Relaxed point defects in Zr6C5 (C2/m)

Each is one defect in a periodic cell, named by the atoms that it adds and removes. Nearby atoms may have rearranged, and its site needn't be the most stable one. Unless it was free, the lattice is the bulk crystal's, which may come from another functional.

One interstitial He atom (C25HeZr30), relaxed in r2SCAN with the lattice free:
56
Lattice="7.7367 0 -5.4651 -0.9759 -5.009 10.9173 -1.9518 -20.0358 21.8346" pbc="T T T"
Zr 6.851 -3.2 1.43
C 4.833 -3.321 2.72
Zr 5.883 -5.009 4.013
Zr 2.852 -3.249 4.074
C 0.954 -3.337 5.456
Zr 4.879 -6.749 6.833
Zr 4.739 -10.018 6.894
Zr 1.828 -5.009 6.885
C 5.789 -11.706 8.187
C 2.9 -10.018 8.194
C 5.789 -8.33 8.187
C 2.887 -6.688 8.179
C -0.015 -5.009 8.178
Zr 3.771 -11.827 9.477
Zr 1.057 -10.018 9.487
Zr 3.771 -8.209 9.477
Zr 0.904 -6.749 9.538
C 4.823 -13.353 10.912
C 1.932 -11.69 10.916
He 4.823 -10.018 10.912
C 1.932 -8.346 10.916
C -0.974 -6.683 10.918
Zr 5.693 -15.027 12.345
Zr 2.942 -13.276 12.302
Zr 0.033 -11.778 12.298
Zr 5.875 -11.827 12.347
Zr 0.033 -8.258 12.298
Zr 2.734 -10.018 12.389
C 3.852 -15.027 13.642
C 0.955 -13.342 13.645
C 3.858 -11.706 13.638
C 0.955 -10.018 13.645
Zr 2.01 -15.027 14.941
Zr -0.825 -10.018 14.9
Zr 4.767 -16.767 14.992
Zr -1.033 -13.276 14.987
Zr 4.767 -13.287 14.992
Zr 1.876 -11.778 14.992
C 2.884 -16.701 16.372
C 2.884 -13.353 16.372
C -0.022 -11.69 16.374
Zr 3.903 -18.296 17.75
Zr 1.006 -16.767 17.751
Zr 1.006 -13.286 17.751
C 4.818 -20.036 19.099
C 1.911 -18.357 19.096
C -0.977 -16.706 19.111
C -0.977 -13.348 19.111
Zr 2.978 -20.036 20.397
Zr -0.072 -18.295 20.455
C 3.847 -21.71 21.829
C -1.95 -18.362 21.835
Zr 1.966 -21.787 23.219
Zr -1.076 -20.036 23.266
C -0.021 -21.721 24.562
Zr -2.009 -21.787 25.905
